Relaxed surfaces of HgCu2ZnSn2Li2S8 (P-4)

Miller indices refer to the conventional cell with roughly a = 5.6 Å, c = 11.0 Å. A slab's termination, or an adsorbate's site, needn't be the most stable one. Unless it was free, the lattice is the bulk crystal's, which may come from another functional.

A (101) slab (6 Cu, 3 Hg, 6 Li, 24 S, 6 Sn and 3 Zn atoms), relaxed in r2SCAN with the first 20 atoms held:
48
Lattice="5.5869 0 0 0 12.2749 0 0 0 28.7" pbc="T T F"
Li 2.793 4.682 11.535
Li 0 10.968 11.611
S 1.369 2.803 12.126
S 4.081 9.125 12.115
Zn 2.793 1.052 12.816
Hg 0 7.189 12.816
S 4.081 5.253 13.518
S 1.382 11.569 13.518
Sn 0 3.424 14.029
Sn 2.793 9.683 14.091
S 4.218 1.518 14.64
S 1.506 7.754 14.796
Cu 2.793 5.918 15.304
Cu 0 12.055 15.304
S 1.506 4.081 15.811
S 4.205 10.323 15.956
Li 2.793 2.139 16.509
Li 0 8.425 16.585
S 1.369 0.26 17.101
S 4.081 6.582 17.089
S 1.424 5.309 7.228
S 4.091 11.766 7.172
Hg 5.223 9.913 8.272
Zn 2.46 3.708 8.401
S 4.046 7.734 8.438
S 1.283 1.767 8.51
Sn 0.012 5.982 8.988
Sn 2.775 12.251 9.071
S 4.262 4.056 9.769
S 1.553 10.272 9.871
Cu 0.01 2.248 10.327
Cu 2.848 8.388 10.252
S 1.484 6.614 10.869
S 4.171 0.561 11.021
Hg 0.037 4.681 17.737
Zn 2.791 10.786 17.726
S 4.08 2.726 18.484
S 1.407 9.028 18.513
Sn 0.022 0.907 19.003
Sn 2.865 7.156 19.099
S 4.184 11.282 19.615
S 1.594 5.186 19.839
Cu 5.251 9.303 19.824
Cu 2.397 3.062 19.866
S 1.109 1.66 21.026
Li 2.844 0.177 21.085
S 4.072 7.866 21.057
Li 5.578 6.155 21.159

A (101) slab (6 Cu, 3 Hg, 6 Li, 24 S, 6 Sn and 3 Zn atoms), relaxed in r2SCAN with the first 21 atoms held:
48
Lattice="5.5869 0 0 0 12.2749 0 0 0 29.1279" pbc="T T F"
S 4.205 0.591 11.485
Li 2.793 4.682 12.039
Li 0 10.968 12.115
S 1.369 2.803 12.63
S 4.081 9.125 12.619
Zn 2.793 1.052 13.32
Hg 0 7.189 13.32
S 4.081 5.253 14.022
S 1.382 11.569 14.022
Sn 0 3.424 14.533
Sn 2.793 9.683 14.595
S 4.218 1.518 15.144
S 1.506 7.754 15.3
Cu 2.793 5.918 15.808
Cu 0 12.055 15.808
S 1.506 4.081 16.315
S 4.205 10.323 16.46
Li 2.793 2.139 17.013
Li 0 8.425 17.089
S 1.369 0.26 17.605
S 4.081 6.582 17.593
Li 5.341 1.281 7.547
S 1.251 5.253 7.576
S 3.971 11.688 7.618
S 3.958 7.749 8.825
Hg 5.273 9.821 8.778
Zn 2.459 3.916 8.868
S 1.393 1.856 9.046
Sn 5.565 6.048 9.439
Sn 2.782 12.232 9.651
S 4.261 4.081 10.182
S 1.551 10.247 10.323
Cu 2.884 8.375 10.785
Cu 5.584 2.303 10.869
S 1.466 6.624 11.256
Zn 2.771 10.794 18.3
Hg 0.104 4.877 18.51
S 4.133 2.791 18.87
S 1.462 8.993 18.927
Sn 0.01 0.974 19.503
Sn 2.916 7.137 19.715
S 4.238 11.29 20.079
Cu 5.297 9.307 20.237
Cu 2.46 3.195 20.269
S 1.585 5.233 20.453
S 1.271 1.646 21.404
S 4.293 7.81 21.475
Li 2.734 12.155 21.635

A (110) slab (6 Cu, 3 Hg, 6 Li, 24 S, 6 Sn and 3 Zn atoms), relaxed in r2SCAN with the first 16 atoms held:
48
Lattice="7.9011 0 0 0 10.9297 0 0 0 24.3198" pbc="T T F"
S 3.951 1.404 11.091
Sn 1.975 2.801 11.245
Li 5.926 2.816 11.245
S 7.892 6.71 11.215
Li 1.975 8.114 11.245
Sn 5.926 8.129 11.245
S 3.96 6.71 11.275
S 0 1.404 11.399
Cu 0 0 13.22
Hg 3.951 0 13.22
S 2.005 4.22 13.211
S 5.896 4.22 13.229
Zn 0 5.465 13.22
Cu 3.951 5.465 13.22
S 1.821 9.525 13.22
S 6.08 9.525 13.22
S 3.713 1.234 7.084
S 7.701 1.279 7.13
S 3.966 6.593 7.238
Sn 2.001 8.037 7.216
S 0.036 6.658 7.349
Li 1.775 2.639 7.479
Li 5.939 7.9 7.528
Sn 5.674 2.153 7.952
Cu 4.076 0.125 9.079
S 5.933 4.192 9.211
Zn 3.917 5.508 9.25
S 1.945 4.2 9.274
Cu 7.892 5.459 9.263
S 2.337 9.484 9.266
S 5.88 9.581 9.288
Hg 0.276 10.823 9.313
S 0.032 1.384 15.086
S 3.983 6.791 15.07
Sn 5.986 2.804 15.218
S 7.889 6.77 15.179
Sn 1.993 8.152 15.222
S 3.931 1.492 15.309
Li 1.921 2.912 15.426
Li 5.889 8.213 15.382
Cu 4.048 10.626 16.62
Cu 0.078 5.103 16.691
Zn 3.83 5.155 16.689
Hg 7.604 10.439 16.842
S 5.936 4.254 17.14
S 2.11 9.589 17.15
S 1.964 4.267 17.376
S 5.597 9.361 17.463

A (110) slab (6 Cu, 3 Hg, 6 Li, 24 S, 6 Sn and 3 Zn atoms), relaxed in r2SCAN with the first 16 atoms held:
48
Lattice="7.9011 0 0 0 10.9297 0 0 0 24.3198" pbc="T T F"
S 3.951 1.404 11.091
Sn 1.975 2.801 11.245
Li 5.926 2.816 11.245
S 7.892 6.71 11.215
Li 1.975 8.114 11.245
Sn 5.926 8.129 11.245
S 3.96 6.71 11.275
S 0 1.404 11.399
Cu 0 0 13.22
Hg 3.951 0 13.22
S 2.005 4.22 13.211
S 5.896 4.22 13.229
Zn 0 5.465 13.22
Cu 3.951 5.465 13.22
S 1.821 9.525 13.22
S 6.08 9.525 13.22
S 3.715 1.237 7.086
S 7.702 1.283 7.129
S 3.964 6.589 7.235
Sn 2 8.036 7.216
S 0.041 6.65 7.343
Li 1.776 2.643 7.477
Li 5.942 7.893 7.526
Sn 5.676 2.16 7.945
Cu 4.077 0.127 9.081
S 5.93 4.193 9.215
S 1.942 4.2 9.274
Zn 3.914 5.509 9.25
Cu 7.886 5.456 9.26
S 2.337 9.485 9.264
S 5.879 9.579 9.285
Hg 0.273 10.819 9.316
S 0.003 1.325 15.129
S 4.007 6.794 15.061
Sn 6.005 2.774 15.203
S 7.895 6.781 15.182
Sn 2.014 8.146 15.21
S 3.903 1.535 15.273
Li 1.86 2.891 15.41
Li 5.891 8.246 15.395
Cu 4.079 10.698 16.574
Cu 0.057 5.108 16.685
Zn 3.844 5.143 16.659
Hg 7.709 10.236 17.014
S 5.931 4.242 17.125
S 2.185 9.575 17.15
S 1.957 4.293 17.34
S 5.562 9.403 17.466

A (102) slab (6 Cu, 3 Hg, 6 Li, 24 S, 6 Sn and 3 Zn atoms), relaxed in r2SCAN with the first 16 atoms held:
48
Lattice="5.5869 0 0 0 15.6305 0 0 0 24.2175" pbc="T T F"
S 1.506 15.38 11.047
S 1.369 11.347 11.054
Li 2.793 13.316 11.091
Cu 2.793 1.652 11.15
Sn 2.793 5.607 11.199
Zn 2.793 9.467 11.15
S 1.506 3.554 11.254
S 1.382 7.578 11.256
S 4.218 9.329 13.028
S 4.081 1.713 13.055
Cu 0 7.47 13.104
Sn 0 11.33 13.055
Hg 0 15.285 13.104
Li 0 3.621 13.163
S 4.205 5.621 13.171
S 4.081 13.227 13.153
S 1.503 3.876 6.806
S 1.338 11.688 7.049
S 1.306 7.571 7.152
S 1.391 15.36 7.176
Li 2.641 1.883 7.347
Cu 2.335 5.702 7.676
Zn 2.524 13.509 7.796
Sn 2.173 9.613 7.897
Hg 0.349 3.658 8.914
Cu 0.178 11.403 9.052
S 4.058 5.646 9.164
Li 5.497 7.52 9.189
S 4.175 9.665 9.234
S 4.318 13.306 9.153
Sn 0 15.431 9.153
S 4.149 1.705 9.259
S 1.362 7.312 14.89
Li 2.702 9.341 14.974
S 1.361 11.381 15.012
S 1.432 3.581 15.146
Zn 2.824 5.488 15.086
S 1.553 15.164 15.108
Sn 2.856 1.579 15.158
Cu 2.812 13.2 15.154
Cu 5.22 3.552 16.451
Li 5.506 15.182 16.854
S 4.284 1.616 17.039
S 4.126 5.362 17.017
Sn 0.105 7.274 17.018
Hg 4.443 11.276 17.012
S 3.929 8.975 17.117
S 3.896 13.514 17.119

A (102) slab (6 Cu, 3 Hg, 6 Li, 24 S, 6 Sn and 3 Zn atoms), relaxed in r2SCAN with the first 16 atoms held:
48
Lattice="5.5869 0 0 0 15.6305 0 0 0 24.2175" pbc="T T F"
S 1.506 15.38 11.047
S 1.369 11.347 11.054
Li 2.793 13.316 11.091
Cu 2.793 1.652 11.15
Sn 2.793 5.607 11.199
Zn 2.793 9.467 11.15
S 1.506 3.554 11.254
S 1.382 7.578 11.256
S 4.218 9.329 13.028
S 4.081 1.713 13.055
Cu 0 7.47 13.104
Sn 0 11.33 13.055
Hg 0 15.285 13.104
Li 0 3.621 13.163
S 4.205 5.621 13.171
S 4.081 13.227 13.153
S 1.51 3.868 6.815
S 1.339 11.682 7.049
S 1.304 7.574 7.153
S 1.387 15.352 7.174
Li 2.636 1.868 7.35
Cu 2.333 5.7 7.674
Zn 2.525 13.504 7.796
Sn 2.181 9.611 7.896
Hg 0.341 3.664 8.92
Cu 0.182 11.403 9.054
S 4.057 5.649 9.159
Li 5.502 7.52 9.198
S 4.178 9.666 9.234
S 4.317 13.303 9.154
Sn 5.586 15.428 9.153
S 4.147 1.702 9.258
S 1.346 7.31 14.902
Li 2.698 9.316 14.977
S 1.37 11.379 15.003
S 1.43 3.589 15.147
Zn 2.825 5.517 15.096
Cu 2.815 13.197 15.145
S 1.556 15.169 15.108
Sn 2.85 1.591 15.158
Cu 5.217 3.543 16.457
Li 5.512 15.171 16.861
S 4.29 1.606 17.034
S 4.132 5.367 17.005
Hg 4.421 11.242 17.03
Sn 0.149 7.27 17.089
S 3.919 8.946 17.102
S 3.907 13.493 17.099

A (111) slab (6 Cu, 3 Hg, 6 Li, 24 S, 6 Sn and 3 Zn atoms), relaxed in r2SCAN with the first 19 atoms held:
48
Lattice="7.9011 0 0 3.9505 11.6218 0 0 0 25.0936" pbc="T T F"
Zn 3.951 2.454 10.523
Cu 7.901 2.454 10.523
S 7.901 9.638 10.855
S 3.95 9.533 11.146
Sn 5.926 10.898 11.475
Li 9.876 10.913 11.48
S 5.771 6.272 11.903
S 10.031 6.272 11.903
Cu 3.951 7.593 12.381
Hg 7.901 7.593 12.381
S 3.96 2.943 12.832
S 7.892 2.964 12.776
Li 1.975 4.273 13.281
Sn 5.926 4.288 13.286
S 5.956 11.565 13.806
S 9.846 11.558 13.824
Cu 3.951 1.111 14.238
Zn 7.901 1.111 14.238
S 3.951 8.295 14.571
S 7.874 10.772 7.23
S 3.95 10.866 7.169
Li 1.961 0.395 7.908
Sn 5.913 0.013 8.044
S 6.324 7.489 8.109
S 9.78 7.572 8.213
Hg 4.2 8.443 8.625
Cu 7.942 8.894 8.598
S 3.928 4.25 9.071
S 7.917 4.216 9.122
Sn 1.945 5.527 9.548
Li 5.956 5.554 9.475
S 1.95 1.279 10.133
S 5.961 1.273 10.09
S 7.838 8.253 14.89
Sn 9.866 9.56 15.197
Li 5.863 9.629 15.421
Cu 7.907 6.149 15.52
S 5.994 4.982 15.639
Hg 3.664 6.078 15.592
S 1.685 4.738 15.713
S 7.907 1.613 16.506
S 3.873 1.771 16.458
Li 5.921 2.823 16.711
Zn 7.765 11.315 17.337
Cu 3.968 11.166 17.378
S 9.829 10.224 17.519
Sn 1.904 2.927 17.59
S 5.895 10.239 17.742

A (210) slab (20 Cu, 10 Hg, 20 Li, 80 S, 20 Sn and 10 Zn atoms), relaxed in r2SCAN:
160
Lattice="12.4927 0 0 0 21.8594 0 0 0 26.7727" pbc="T T F"
S 3.542 19.923 7.352
S 2.881 15.439 7.549
Li 2.25 17.912 7.451
S 3.326 9.439 7.557
S 9.447 18.014 7.649
S 9.169 6.391 7.691
Sn 0.552 14.67 7.66
S 9.692 1.597 7.771
S 9.393 12.415 7.751
S 1.781 3.015 8.09
Cu 7.741 16.821 8.124
Sn 5.473 18.5 8.123
Hg 8.149 21.721 8.196
Li 4.618 14.087 8.505
Li 4.348 3.083 8.657
Zn 10.922 5.821 8.778
Cu 11.037 11.456 8.827
Zn 10.842 16.79 8.819
Cu 11.407 0.65 8.906
S 0.561 6.65 8.932
Sn 5.077 8.669 8.897
S 7.098 9.804 8.872
S 0.52 12.496 8.946
S 6.784 4.184 8.951
S 6.762 15.143 9.082
S 0.976 1.377 9.155
S 0.536 17.658 9.151
Hg 2.742 21.283 9.201
Li 8.747 8.057 9.321
Hg 2.438 10.957 9.301
Cu 1.502 4.721 9.446
S 6.753 20.319 9.418
Sn 8.7 2.945 9.64
Sn 8.685 13.692 9.586
Cu 2.494 16.298 9.642
Li 8.846 19.063 9.732
S 10.754 9.5 9.92
S 4.45 6.73 10.122
S 10.793 20.663 10.103
S 4.484 12.373 10.226
S 4.349 17.631 10.236
S 4.455 1.327 10.271
S 10.675 4.116 10.383
S 10.523 15.13 10.385
Cu 6.244 10.889 10.68
Zn 6.307 5.494 10.83
Sn 0.098 8.131 10.813
Cu 6.157 0.021 11.023
Li 0.093 2.676 11.027
Li 12.462 13.72 10.965
Zn 6.153 16.411 11.019
Sn 0.061 19.198 10.962
S 7.967 1.423 11.416
S 8.219 6.735 11.435
S 7.91 12.355 11.47
S 1.867 15.14 11.508
S 1.888 4.203 11.61
S 1.869 9.588 11.551
S 8.114 17.647 11.625
S 1.924 20.547 11.62
Hg 9.926 10.874 11.884
Sn 3.766 2.72 12.121
Cu 10.046 5.481 12.124
Li 3.739 8.082 12.067
Sn 3.737 13.703 12.101
Li 3.784 19.057 12.115
Hg 9.924 0.042 12.228
Cu 9.974 16.411 12.221
S 5.672 9.54 12.532
S 5.596 4.221 12.722
S 11.864 6.78 12.719
S 11.826 17.716 12.749
S 11.927 12.28 12.787
S 5.657 20.487 12.764
S 12.03 1.323 12.907
S 5.576 15.102 12.863
Sn 7.514 8.131 13.282
Cu 1.179 10.889 13.322
Zn 1.258 16.478 13.349
Li 7.47 2.818 13.359
Zn 1.24 5.548 13.424
Li 7.521 13.748 13.414
Sn 7.477 19.06 13.49
Cu 1.319 21.818 13.451
S 9.415 4.172 13.91
S 2.961 12.253 13.866
S 3.064 1.35 13.985
S 3.165 6.786 14.023
S 9.334 9.557 14.009
S 9.395 15.15 14.051
S 3.128 17.71 14.054
S 9.319 20.469 14.241
Hg 5.067 10.972 14.544
Cu 5.017 5.481 14.552
Cu 4.945 16.41 14.648
Sn 11.254 2.774 14.672
Li 11.207 8.127 14.657
Sn 11.225 13.65 14.652
Li 11.252 19.012 14.706
Hg 5.065 21.804 14.889
S 6.878 6.717 15.147
S 0.574 9.617 15.153
S 0.611 15.132 15.162
S 0.629 20.518 15.222
S 7.081 1.425 15.303
S 0.631 4.21 15.265
S 6.772 17.665 15.338
S 7.025 12.353 15.357
Cu 8.835 10.951 15.75
Li 2.406 13.606 15.746
Li 2.529 2.79 15.808
Zn 8.838 5.481 15.753
Sn 2.438 8.268 15.81
Zn 8.684 16.424 15.942
Sn 2.4 19.061 15.959
Cu 8.747 21.819 16.093
S 4.468 4.2 16.388
S 4.316 15.046 16.39
S 10.507 1.444 16.547
S 10.642 6.701 16.537
S 10.536 12.257 16.502
S 4.199 9.733 16.669
S 10.541 17.66 16.65
S 4.238 20.43 16.852
Li 6.145 8.133 17.041
Cu 0.004 5.368 17.13
Sn 6.292 13.875 17.132
Sn 6.306 2.762 17.187
Cu 0.996 15.651 17.326
S 8.238 9.389 17.354
Hg 0.061 0.027 17.472
Li 6.244 18.986 17.452
S 1.963 6.728 17.622
Hg 12.249 10.353 17.571
S 1.523 12.307 17.617
S 8.229 4.214 17.69
S 1.978 1.566 17.827
S 8.208 15.113 17.822
S 1.938 17.58 17.841
Cu 3.954 0.527 17.946
Cu 3.584 11.58 17.867
Sn 9.914 19.598 17.875
S 7.894 20.733 17.9
Zn 4.149 5.86 17.953
Zn 4.069 16.751 17.995
Li 10.643 14.013 18.116
Li 10.373 3.157 18.267
Cu 7.25 5.891 18.648
Sn 9.518 7.57 18.65
Hg 6.842 10.791 18.577
S 0.717 13.945 18.683
S 5.599 1.486 19.022
S 5.299 12.526 19.002
Sn 1.946 3.74 19.113
S 5.544 7.085 19.123
S 5.822 17.321 19.081
S 12.111 4.509 19.223
S 11.665 20.369 19.216
Li 0.248 6.983 19.322
S 11.449 8.993 19.42
